Relaxed structures from a DFT study of an O vacancy holding one H in amorphous InGaZnO4

They can include metastable forms and reference structures, such as a clean host or a free molecule. Learned potentials proposed many of the starting structures, and made any amorphous part.

A periodic cell (Ga24HIn24O95Zn24, charge +1), relaxed in r2SCAN:
168
Lattice="12.855 0 0 0 12.855 0 0 0 12.855" pbc="T T T"
O 5.463 7.528 0.184
O 0.891 7.799 0.397
O 11.344 8.756 0.368
O 8.293 7.485 0.452
In 2.899 7.991 0.481
O 2.916 10.1 0.735
Zn 4.807 10.79 0.891
O 0.827 3.886 1.025
In 7.934 11.54 0.952
Ga 5.814 0.739 1.147
Zn 7.946 3.373 1.137
O 0.334 11.262 1.108
Zn 11.311 10.551 1.163
In 5.122 5.766 1.326
Ga 6.69 8.524 1.308
Zn 0.451 0.491 1.39
O 11.178 6.091 1.45
Ga 10.176 1.075 1.47
In 11.673 4.144 1.459
Zn 2.451 2.963 1.583
O 9.834 2.908 1.725
Zn 12.392 7.501 1.724
O 4.277 1.635 1.853
Zn 9.412 6.662 1.871
O 6.622 4.537 1.954
O 6.952 1.909 2.132
O 3.491 6.888 2.121
O 6.11 12.018 2.08
O 7.94 9.759 2.179
O 5.274 9.446 2.285
O 11.69 0.601 2.374
O 9.026 12.8 2.405
H 2.544 11.98 2.532
O 3.698 4.236 2.562
O 1.516 1.53 2.791
O 6.335 7.063 2.812
In 1.475 10.474 2.779
O 10.613 10.55 3.023
In 5.461 3.07 3.096
O 0.347 8.59 3.149
O 8.932 5.219 3.29
In 3.297 0.598 3.433
O 9.975 7.815 3.389
Ga 2.994 5.637 3.456
Ga 9.179 9.438 3.478
Zn 7.874 0.937 3.641
O 11.796 3.784 3.582
Zn 4.665 8.11 3.58
Ga 7.14 5.626 3.715
O 1.222 6.043 3.726
In 6.245 10.756 3.742
Zn 10.742 12.389 3.841
Zn 9.896 3.119 3.869
O 2.796 9.29 3.875
Zn 11.854 9.501 4.188
In 0.021 1.84 4.322
Ga 1.696 7.841 4.324
O 0.108 11.18 4.305
O 4.378 11.986 4.504
O 4.405 1.983 4.641
O 6.016 4.464 4.633
Ga 0.054 4.894 4.595
O 10.86 1.401 4.716
O 8.248 2.537 4.673
In 9.885 6.3 4.846
O 3.53 6.871 4.776
O 8.094 9.847 4.908
O 7.046 12.516 4.915
O 5.414 9.341 5.114
O 1.052 3.51 5.268
Zn 3.704 10.332 5.291
O 7.825 6.671 5.373
O 11.826 6.021 5.53
In 5.344 0.483 5.849
O 10.998 8.924 5.791
O 0.864 0.644 5.862
Zn 4.797 3.629 5.89
O 10.062 11.885 5.87
Ga 0.655 11.712 5.975
O 1.234 8.069 6.085
Zn 8.176 11.485 6.097
In 7.016 8.501 6.216
O 2.256 10.947 6.435
O 9.507 4.868 6.513
Zn 10.493 0.922 6.554
In 7.865 2.912 6.642
O 3.447 4.698 6.608
Zn 12.295 7.69 6.618
Ga 10.762 10.445 6.788
Ga 1.874 3.787 6.942
In 3.92 6.734 6.918
O 5.782 2.294 6.962
Ga 7.957 5.812 7.133
Ga 1.999 9.321 7.205
O 5.978 6.893 7.271
O 8.699 1.141 7.416
O 3.859 8.996 7.441
O 12.419 10.999 7.355
Zn 11.331 5.185 7.498
O 7.157 10.348 7.507
O 11.79 1.825 7.64
O 0.559 4.806 7.712
O 4.709 12.659 7.693
Zn 0.808 1.155 7.821
O 2.455 2.261 7.816
O 8.368 7.386 8.048
O 7.407 4.328 8.139
O 11.576 7.018 8.21
In 5.13 10.684 8.246
O 9.823 10.047 8.304
In 4.391 1.872 8.562
O 2.843 6.77 8.704
O 1.21 9.115 8.804
Zn 6.715 7.263 9.1
In 10.061 8.033 9.146
Ga 8.591 1.083 9.237
Ga 11.449 2.685 9.197
Ga 8.26 10.63 9.192
O 1.004 12.557 9.214
O 11.195 4.499 9.355
In 1.096 5.903 9.376
In 12.671 10.545 9.515
Zn 2.763 12.081 9.656
In 3.101 8.6 9.76
O 3.784 10.549 9.84
O 6.942 1.674 9.851
O 4.744 3.481 9.909
O 6.501 11.171 9.892
O 9.861 2.144 9.974
O 8.951 12.256 9.987
O 0.098 2.168 10.126
O 5.388 8.23 10.098
In 6.806 3.836 10.162
O 4.091 0.666 10.287
O 8.328 9.159 10.408
O 11.327 9.082 10.53
O 6.664 5.947 10.608
O 1.884 4.473 10.717
O 11.8 12.034 10.813
Ga 0.285 0.461 10.897
Ga 11.192 5.505 10.915
O 12.698 6.587 10.918
In 6.082 0.037 10.972
O 9.774 6.696 10.991
Zn 6.384 9.54 11.079
Ga 3.554 3.966 11.232
O 0.952 9.755 11.281
Ga 5.047 6.775 11.367
O 3.239 7.377 11.415
Ga 10.121 12.325 11.459
O 1.958 12.418 11.696
Zn 9.768 2.818 11.789
Ga 12.666 8.306 11.79
In 0.619 3.275 11.892
Zn 8.168 5.995 11.924
Ga 3.305 0.802 12.014
O 8.124 3.952 12.021
O 11.34 4.044 12.104
In 9.611 8.797 12.07
O 4.591 5.096 12.234
O 2.928 2.549 12.361
O 10.04 0.985 12.502
O 0.222 1.306 12.569
Ga 1.549 10.842 12.583
O 7.185 0.386 12.681
O 9.712 10.979 12.721
O 4.635 12.63 12.738
O 6.546 10.095 12.85

A periodic cell (Ga24HIn24O95Zn24, charge +1), relaxed in HSE06:
168
Lattice="12.855 0 0 0 12.855 0 0 0 12.855" pbc="T T T"
O 5.544 7.484 0.177
O 0.859 7.781 0.391
O 11.361 8.885 0.392
O 8.327 7.514 0.452
In 2.849 7.964 0.47
O 2.996 10.046 0.644
Zn 4.812 10.762 0.884
In 7.885 11.522 0.941
O 0.813 3.853 1.02
O 0.461 11.226 1.124
Ga 5.792 0.726 1.152
Zn 7.947 3.36 1.165
Zn 11.304 10.784 1.191
In 5.144 5.768 1.318
Ga 6.703 8.527 1.29
Zn 0.402 0.486 1.401
Ga 10.06 0.986 1.382
In 11.681 4.167 1.46
O 11.183 6.104 1.494
Zn 2.444 2.949 1.575
O 9.889 2.831 1.74
Zn 12.34 7.583 1.715
O 4.232 1.623 1.854
Zn 9.409 6.677 1.889
O 11.499 0.055 1.982
O 6.584 4.502 1.97
O 3.495 6.866 2.075
O 6.037 11.994 2.073
O 6.902 1.905 2.154
O 7.924 9.754 2.182
O 5.296 9.41 2.289
O 8.889 12.793 2.349
H 2.578 11.928 2.535
O 3.671 4.222 2.596
O 1.456 1.475 2.826
O 6.308 7.004 2.844
In 1.426 10.487 2.842
In 5.412 3.054 3.092
O 10.579 10.503 3.058
O 0.33 8.607 3.185
O 8.908 5.221 3.261
In 3.294 0.557 3.408
Ga 2.973 5.659 3.421
O 9.949 7.803 3.442
Ga 9.145 9.422 3.489
Zn 7.847 0.916 3.648
O 11.856 3.774 3.588
Zn 4.68 8.088 3.578
Ga 7.132 5.583 3.728
O 1.213 6.067 3.709
In 6.221 10.746 3.736
Zn 10.03 2.98 3.84
Zn 10.938 12.299 3.834
O 2.771 9.287 3.858
Zn 11.808 9.468 4.197
Ga 1.686 7.846 4.339
O 0.042 11.242 4.336
In 0.202 1.899 4.495
O 4.353 11.973 4.513
O 11.085 1.283 4.593
O 4.364 1.959 4.632
Ga 0.056 4.934 4.592
O 8.442 2.421 4.721
O 6.135 4.321 4.675
In 9.865 6.24 4.832
O 3.517 6.864 4.762
O 8.062 9.835 4.914
O 6.996 12.506 4.922
O 5.409 9.328 5.101
O 1.102 3.604 5.319
Zn 3.695 10.305 5.286
O 7.818 6.642 5.397
O 11.813 6.036 5.519
In 5.296 0.467 5.847
O 11.017 8.972 5.837
Zn 4.788 3.621 5.886
O 10.044 11.905 5.901
O 0.972 0.635 5.952
Ga 0.639 11.72 6.019
O 1.236 8.047 6.103
Zn 8.162 11.479 6.074
In 7 8.491 6.209
O 2.216 10.899 6.397
Zn 10.492 0.95 6.48
O 9.535 4.875 6.521
In 7.828 2.92 6.595
O 3.494 4.727 6.644
Zn 12.277 7.701 6.627
Ga 10.754 10.481 6.824
In 3.913 6.768 6.914
O 5.766 2.269 6.95
Ga 1.912 3.861 7.01
Ga 8.01 5.809 7.148
Ga 1.996 9.303 7.22
O 5.946 6.941 7.258
O 8.718 1.202 7.391
O 3.857 9.019 7.423
O 12.401 11.047 7.401
Zn 11.341 5.226 7.52
O 7.135 10.342 7.513
O 11.799 1.88 7.577
O 4.683 12.656 7.691
O 0.594 4.875 7.753
Zn 0.822 1.19 7.888
O 2.465 2.322 7.863
O 7.391 4.326 8.103
O 8.352 7.373 8.079
O 11.526 7.055 8.212
In 5.136 10.698 8.249
O 9.794 10.045 8.306
In 4.397 1.883 8.566
O 2.847 6.808 8.705
O 1.227 9.147 8.825
Zn 6.673 7.234 9.079
Ga 8.594 1.117 9.201
Ga 11.444 2.701 9.158
In 10.036 8.057 9.169
Ga 8.25 10.644 9.189
O 1.011 12.566 9.24
O 11.224 4.512 9.36
In 1.137 5.93 9.426
In 12.68 10.558 9.542
Zn 2.776 12.089 9.673
In 3.118 8.613 9.774
O 3.792 10.548 9.822
O 6.953 1.692 9.851
O 9.847 2.203 9.92
O 4.754 3.478 9.922
O 6.501 11.194 9.899
O 8.95 12.285 9.93
O 0.066 2.157 10.12
In 6.811 3.842 10.149
O 5.392 8.224 10.115
O 4.106 0.679 10.278
O 8.351 9.194 10.432
O 11.325 9.106 10.537
O 6.664 5.929 10.599
O 1.885 4.469 10.736
O 11.784 12.049 10.812
Ga 0.278 0.458 10.911
Ga 11.213 5.536 10.903
O 12.707 6.628 10.908
In 6.089 0.061 10.97
O 9.794 6.717 10.998
Zn 6.409 9.544 11.065
Ga 3.561 3.965 11.242
O 0.954 9.775 11.29
Ga 5.058 6.774 11.376
O 3.255 7.384 11.42
Ga 10.09 12.344 11.419
Zn 9.771 2.865 11.744
O 1.973 12.427 11.694
Ga 12.651 8.356 11.804
In 0.604 3.274 11.881
Zn 8.18 6.023 11.909
Ga 3.31 0.813 12
O 8.125 3.97 12.043
O 11.353 4.079 12.106
In 9.637 8.856 12.099
O 4.58 5.106 12.239
O 9.965 1.023 12.415
O 2.938 2.552 12.358
O 0.25 1.317 12.569
Ga 1.619 10.836 12.581
O 7.157 0.383 12.69
O 9.663 11.025 12.691
O 4.635 12.655 12.721
O 6.541 10.083 12.846

A periodic cell (Ga24HIn24O95Zn24, net moment 1 μB), relaxed in r2SCAN:
168
Lattice="12.855 0 0 0 12.855 0 0 0 12.855" pbc="T T T"
O 5.525 7.497 0.184
O 0.883 7.727 0.407
O 11.347 8.736 0.373
O 8.314 7.476 0.461
In 2.873 8.023 0.523
O 2.918 10.135 0.759
Zn 4.84 10.785 0.88
In 7.974 11.55 0.94
H 2.351 0.262 1.006
O 0.818 3.882 1.005
Ga 5.867 0.727 1.149
Zn 7.973 3.355 1.15
O 0.333 11.215 1.116
Zn 11.33 10.54 1.161
Zn 0.61 0.543 1.34
In 5.151 5.757 1.337
Ga 6.721 8.526 1.289
Ga 10.258 1.061 1.458
In 11.683 4.147 1.457
O 11.192 6.094 1.491
Zn 2.458 3.015 1.599
O 9.875 2.895 1.725
Zn 12.395 7.52 1.759
O 4.358 1.621 1.874
Zn 9.418 6.653 1.885
O 6.641 4.515 1.982
O 7.011 1.894 2.147
O 3.52 6.895 2.115
O 6.181 12.012 2.084
O 7.96 9.757 2.177
O 11.805 0.595 2.303
O 5.299 9.434 2.265
O 9.091 12.796 2.382
O 3.732 4.249 2.588
O 6.345 7.035 2.845
In 1.496 10.618 2.843
O 1.553 1.666 2.882
O 10.625 10.543 3.014
In 5.491 3.034 3.114
O 0.361 8.648 3.153
O 8.95 5.208 3.312
In 3.259 0.555 3.372
O 9.975 7.82 3.392
Ga 3.008 5.659 3.454
Ga 9.19 9.449 3.487
Zn 7.932 0.896 3.637
O 11.81 3.808 3.595
Zn 4.693 8.108 3.572
Ga 7.154 5.599 3.747
O 1.234 6.075 3.693
In 6.268 10.748 3.733
Zn 10.916 12.372 3.818
Zn 9.923 3.118 3.867
O 2.806 9.32 3.853
Zn 11.854 9.501 4.194
Ga 1.699 7.879 4.306
O 0.011 11.257 4.344
In 0.057 1.887 4.367
O 4.371 11.959 4.44
O 4.376 1.968 4.632
Ga 0.069 4.936 4.581
O 10.906 1.373 4.673
O 8.311 2.486 4.696
O 6.088 4.385 4.688
O 3.534 6.898 4.769
In 9.914 6.315 4.851
O 8.102 9.852 4.917
O 7.024 12.526 4.926
O 5.432 9.337 5.097
O 1.048 3.57 5.307
Zn 3.718 10.317 5.296
O 7.838 6.653 5.398
O 11.871 6.083 5.51
In 5.286 0.471 5.835
O 10.987 8.934 5.792
O 0.855 0.679 5.911
Zn 4.74 3.609 5.879
O 10.05 11.895 5.89
Ga 0.629 11.754 6.014
O 1.252 8.085 6.08
Zn 8.165 11.504 6.106
In 7.022 8.494 6.222
O 2.233 10.958 6.39
Zn 10.454 0.943 6.516
O 9.597 4.914 6.516
In 7.768 2.869 6.62
O 3.442 4.739 6.6
Zn 12.311 7.727 6.63
Ga 10.746 10.452 6.795
In 3.904 6.777 6.917
O 5.718 2.282 6.976
Ga 1.877 3.828 6.97
Ga 8.047 5.792 7.145
Ga 1.995 9.353 7.204
O 5.946 6.937 7.267
O 8.661 1.131 7.413
O 3.851 9.034 7.394
O 12.413 10.971 7.366
Zn 11.377 5.217 7.505
O 7.147 10.35 7.512
O 11.743 1.87 7.599
O 4.678 12.652 7.691
Zn 0.781 1.211 7.85
O 2.45 2.3 7.831
O 0.575 4.849 7.758
O 7.43 4.317 8.114
O 8.354 7.374 8.069
O 11.56 7.055 8.203
O 9.804 10.042 8.305
In 5.123 10.687 8.254
In 4.362 1.851 8.619
O 2.878 6.8 8.74
O 1.211 9.111 8.798
Zn 6.673 7.236 9.083
Ga 8.562 1.076 9.236
Ga 11.405 2.697 9.173
In 10.047 8.044 9.154
Ga 8.247 10.64 9.197
O 0.997 12.557 9.156
O 11.151 4.508 9.344
In 1.162 5.898 9.431
In 12.683 10.532 9.523
Zn 2.78 12.149 9.707
O 6.917 1.673 9.85
In 3.077 8.627 9.809
O 3.766 10.561 9.825
O 4.75 3.503 9.911
O 6.49 11.19 9.904
O 9.831 2.148 9.968
O 8.96 12.255 9.973
O 0.084 2.176 10.058
O 5.378 8.225 10.113
In 6.812 3.828 10.156
O 4.031 0.716 10.38
O 8.332 9.166 10.413
O 11.333 9.072 10.542
O 6.663 5.934 10.602
O 1.921 4.443 10.738
Ga 0.281 0.457 10.833
O 11.796 12.023 10.78
Ga 11.185 5.5 10.903
O 12.7 6.569 10.914
In 5.987 0.057 10.988
O 9.774 6.697 10.997
Zn 6.387 9.542 11.072
Ga 3.582 3.897 11.282
O 0.979 9.69 11.293
Ga 5.04 6.765 11.381
Ga 10.128 12.324 11.444
O 3.244 7.4 11.462
O 1.909 12.337 11.58
Zn 9.771 2.81 11.792
Ga 12.665 8.276 11.807
In 0.619 3.253 11.87
Zn 8.165 5.993 11.924
O 8.129 3.951 12.033
O 11.338 4.045 12.095
In 9.617 8.797 12.073
O 4.594 5.087 12.252
Ga 3.134 0.69 12.372
O 2.926 2.54 12.428
O 10.037 0.977 12.494
O 0.174 1.302 12.496
Ga 1.531 10.83 12.585
O 7.192 0.385 12.656
O 9.735 10.971 12.707
O 4.667 12.57 12.746
O 6.588 10.08 12.844

A periodic cell (Ga24HIn24O95Zn24, net moment 1 μB), relaxed in HSE06:
168
Lattice="12.855 0 0 0 12.855 0 0 0 12.855" pbc="T T T"
O 5.59 7.466 0.174
O 8.336 7.481 0.44
O 0.864 7.703 0.386
O 11.345 8.75 0.365
In 2.836 8.005 0.5
O 2.949 10.095 0.712
Zn 4.836 10.771 0.863
In 7.962 11.544 0.919
O 0.784 3.876 1.003
H 2.362 0.22 1.087
O 0.359 11.193 1.137
Ga 5.864 0.711 1.155
Zn 7.962 3.354 1.159
Ga 6.739 8.556 1.234
Zn 11.324 10.562 1.159
In 5.174 5.77 1.339
Zn 0.566 0.538 1.359
Ga 10.205 1.041 1.435
In 11.662 4.151 1.462
Zn 2.42 3.038 1.619
O 11.191 6.089 1.555
O 9.877 2.881 1.733
Zn 12.392 7.529 1.751
O 4.347 1.6 1.879
Zn 9.412 6.675 1.896
O 6.612 4.492 1.987
O 3.524 6.889 2.072
O 7.994 9.742 2.109
O 6.171 11.989 2.074
O 11.733 0.494 2.231
O 6.981 1.891 2.156
O 5.338 9.417 2.257
O 9.033 12.795 2.354
O 3.708 4.245 2.609
O 1.52 1.656 2.903
O 6.308 6.983 2.891
In 1.456 10.631 2.887
O 10.608 10.544 3.013
In 5.458 3.028 3.099
O 0.343 8.657 3.167
O 8.926 5.228 3.307
In 3.239 0.556 3.355
Ga 3.001 5.686 3.423
O 9.954 7.835 3.42
Ga 9.166 9.46 3.465
Zn 7.905 0.886 3.636
O 11.831 3.8 3.595
Zn 4.7 8.104 3.558
O 1.233 6.091 3.671
In 6.234 10.753 3.728
Ga 7.144 5.572 3.774
O 2.785 9.318 3.822
Zn 10.974 12.361 3.818
Zn 9.979 3.049 3.881
Zn 11.818 9.494 4.189
Ga 1.686 7.888 4.311
O 12.833 11.27 4.374
O 4.342 11.968 4.411
In 0.116 1.916 4.453
O 4.353 1.961 4.622
Ga 0.066 4.96 4.557
O 10.989 1.351 4.677
O 8.377 2.436 4.728
O 6.128 4.309 4.701
In 9.914 6.3 4.832
O 3.514 6.906 4.753
O 8.047 9.849 4.871
O 6.984 12.523 4.93
O 5.406 9.349 5.085
O 1.044 3.618 5.333
Zn 3.688 10.322 5.263
O 7.848 6.633 5.436
O 11.879 6.12 5.465
In 5.245 0.464 5.815
O 10.994 8.974 5.812
O 0.899 0.672 5.945
Zn 4.725 3.606 5.868
O 10.022 11.899 5.913
Ga 0.618 11.757 6.038
O 1.257 8.09 6.088
Zn 8.141 11.481 6.083
In 6.988 8.482 6.193
O 2.209 10.936 6.364
Zn 10.447 0.951 6.516
O 9.671 4.932 6.507
In 7.716 2.837 6.601
O 3.45 4.758 6.598
Zn 12.298 7.741 6.617
Ga 10.746 10.478 6.818
In 3.883 6.796 6.898
O 5.687 2.265 6.973
Ga 1.887 3.867 6.989
Ga 8.145 5.77 7.16
O 5.898 6.995 7.244
Ga 1.996 9.355 7.216
O 8.664 1.162 7.421
O 3.845 9.049 7.408
O 12.403 11.005 7.403
Zn 11.416 5.245 7.52
O 7.133 10.327 7.501
O 11.76 1.865 7.602
O 4.664 12.637 7.653
O 2.452 2.334 7.84
O 0.603 4.884 7.795
Zn 0.802 1.21 7.883
O 7.447 4.304 8.077
O 8.348 7.333 8.11
O 11.531 7.085 8.188
In 5.132 10.704 8.241
O 9.78 10.034 8.295
In 4.346 1.852 8.613
O 2.884 6.808 8.73
O 1.249 9.15 8.826
Zn 6.635 7.188 9.049
Ga 8.579 1.088 9.237
Ga 11.417 2.698 9.167
In 10.035 8.055 9.153
Ga 8.249 10.649 9.192
O 1.033 12.559 9.193
O 11.164 4.505 9.341
In 1.216 5.89 9.474
In 12.703 10.54 9.547
In 3.133 8.623 9.784
O 3.808 10.549 9.826
Zn 2.816 12.142 9.766
O 6.948 1.687 9.867
O 4.757 3.485 9.928
O 6.505 11.219 9.885
O 9.848 2.157 9.959
O 8.981 12.263 9.952
O 0.078 2.176 10.077
In 6.814 3.819 10.139
O 5.394 8.201 10.121
O 4.073 0.715 10.342
O 8.346 9.192 10.423
O 11.33 9.079 10.531
O 6.655 5.901 10.586
Ga 0.302 0.457 10.842
O 1.937 4.429 10.771
O 11.808 12.038 10.782
Ga 11.2 5.509 10.883
O 12.71 6.579 10.89
In 5.987 0.074 10.984
O 9.791 6.702 10.988
Zn 6.396 9.555 11.034
Ga 3.6 3.877 11.309
O 0.946 9.714 11.318
Ga 5.053 6.756 11.388
Ga 10.134 12.332 11.431
O 3.264 7.414 11.454
O 1.939 12.341 11.619
Zn 9.774 2.828 11.775
Ga 12.653 8.286 11.796
In 0.609 3.256 11.876
Zn 8.173 5.997 11.894
O 8.13 3.953 12.034
O 11.344 4.067 12.096
In 9.626 8.809 12.066
O 4.586 5.095 12.266
Ga 3.112 0.69 12.476
O 10.029 0.988 12.47
O 0.232 1.304 12.499
O 2.939 2.533 12.459
Ga 1.55 10.825 12.604
O 7.177 0.372 12.656
O 9.734 10.986 12.693
O 4.665 12.589 12.743
O 6.572 10.09 12.815

A periodic cell (Ga24HIn24O95Zn24, charge -1), relaxed in r2SCAN:
168
Lattice="12.855 0 0 0 12.855 0 0 0 12.855" pbc="T T T"
O 5.547 7.481 0.179
O 0.869 7.681 0.397
O 11.352 8.752 0.381
O 8.324 7.477 0.457
In 2.849 8.023 0.521
O 3.005 10.106 0.62
H 2.321 0.37 0.932
Zn 4.855 10.77 0.873
O 0.822 3.907 0.979
In 7.976 11.539 0.951
O 0.386 11.214 1.138
Ga 5.855 0.706 1.156
Zn 7.971 3.346 1.178
Zn 11.388 10.557 1.18
Zn 0.603 0.567 1.331
In 5.144 5.747 1.334
Ga 6.726 8.518 1.295
Ga 10.246 1.041 1.44
In 11.692 4.158 1.447
O 11.195 6.104 1.486
Zn 2.439 2.996 1.608
O 9.888 2.884 1.718
Zn 12.394 7.541 1.78
O 4.335 1.572 1.89
Zn 9.418 6.654 1.884
O 6.609 4.48 1.99
O 3.511 6.886 2.099
O 6.171 11.988 2.084
O 6.995 1.881 2.155
O 7.976 9.738 2.175
O 11.78 0.526 2.256
O 5.313 9.418 2.269
O 9.072 12.795 2.366
O 3.72 4.244 2.586
O 6.335 7 2.836
O 1.533 1.705 2.871
O 10.627 10.542 3.009
In 1.615 10.866 2.974
In 5.441 2.99 3.114
O 0.352 8.667 3.154
In 3.214 0.406 3.341
O 8.932 5.199 3.281
Ga 2.993 5.662 3.442
O 9.96 7.803 3.406
Ga 9.203 9.447 3.491
Zn 7.943 0.898 3.635
O 11.825 3.82 3.586
Zn 4.686 8.096 3.568
Ga 7.136 5.557 3.731
O 1.222 6.088 3.682
In 6.257 10.743 3.76
Zn 10.985 12.36 3.831
Zn 9.98 3.072 3.861
O 2.814 9.311 3.864
Zn 11.876 9.524 4.195
Ga 1.675 7.911 4.282
In 0.12 1.897 4.4
O 12.801 11.295 4.419
O 4.481 11.874 4.541
O 4.334 1.914 4.629
Ga 0.07 4.95 4.579
O 10.969 1.369 4.666
O 8.373 2.476 4.696
O 6.107 4.322 4.699
In 9.892 6.277 4.838
O 3.545 6.868 4.763
O 8.119 9.856 4.925
O 7.069 12.552 4.933
O 5.466 9.256 5.086
O 1.06 3.601 5.325
Zn 3.741 10.257 5.337
O 7.825 6.627 5.39
O 11.848 6.07 5.517
In 5.302 0.46 5.839
O 10.985 8.954 5.787
Zn 4.704 3.568 5.856
O 10.057 11.914 5.916
O 0.869 0.693 5.965
O 1.246 8.063 6.076
Zn 8.177 11.508 6.105
Ga 0.617 11.772 6.073
In 7.048 8.481 6.221
O 2.209 10.938 6.394
Zn 10.452 0.963 6.505
O 9.573 4.903 6.521
In 7.763 2.89 6.593
O 3.462 4.731 6.622
Zn 12.292 7.733 6.609
Ga 10.745 10.461 6.803
In 3.919 6.778 6.896
O 5.724 2.28 6.965
Ga 1.885 3.851 6.992
Ga 8.02 5.792 7.146
Ga 1.983 9.332 7.204
O 5.959 6.918 7.276
O 3.855 9.043 7.345
O 8.664 1.163 7.41
O 12.4 10.969 7.411
Zn 11.368 5.227 7.502
O 7.141 10.354 7.511
O 11.732 1.906 7.588
O 4.686 12.669 7.713
O 0.576 4.874 7.766
Zn 0.776 1.249 7.886
O 2.453 2.325 7.858
O 7.424 4.314 8.12
O 8.352 7.382 8.058
O 11.545 7.068 8.191
In 5.12 10.696 8.243
O 9.786 10.04 8.301
In 4.373 1.857 8.617
O 2.893 6.821 8.724
O 1.212 9.094 8.808
Zn 6.672 7.245 9.086
Ga 8.555 1.089 9.229
Ga 11.39 2.709 9.171
In 10.04 8.051 9.158
Ga 8.236 10.644 9.194
O 0.994 12.566 9.152
O 11.135 4.519 9.335
In 1.175 5.93 9.428
In 12.689 10.527 9.542
Zn 2.78 12.165 9.704
In 3.073 8.632 9.83
O 3.752 10.563 9.795
O 6.912 1.678 9.854
O 4.754 3.516 9.901
O 6.481 11.19 9.906
O 0.082 2.179 10.036
O 9.819 2.162 9.969
O 8.951 12.263 9.96
O 5.373 8.231 10.115
In 6.812 3.834 10.16
O 4.028 0.728 10.379
O 8.33 9.17 10.413
O 11.323 9.076 10.548
O 6.67 5.942 10.599
O 1.923 4.457 10.717
Ga 0.277 0.457 10.832
O 11.783 12.032 10.768
Ga 11.183 5.508 10.894
O 12.693 6.581 10.897
In 5.982 0.06 10.993
O 9.77 6.702 10.992
Zn 6.387 9.543 11.074
Ga 3.582 3.906 11.271
O 0.968 9.691 11.305
Ga 5.044 6.765 11.383
Ga 10.117 12.325 11.438
O 3.241 7.377 11.459
O 1.897 12.337 11.562
Zn 9.764 2.819 11.798
Ga 12.658 8.277 11.818
In 0.627 3.26 11.854
Zn 8.166 5.999 11.929
O 8.123 3.958 12.045
O 11.334 4.054 12.083
In 9.617 8.818 12.084
O 4.607 5.082 12.242
Ga 3.127 0.699 12.371
O 2.926 2.56 12.411
O 10.016 0.982 12.477
O 0.139 1.321 12.481
Ga 1.551 10.833 12.598
O 7.189 0.375 12.662
O 9.74 10.978 12.705
O 4.667 12.573 12.733
O 6.607 10.07 12.844
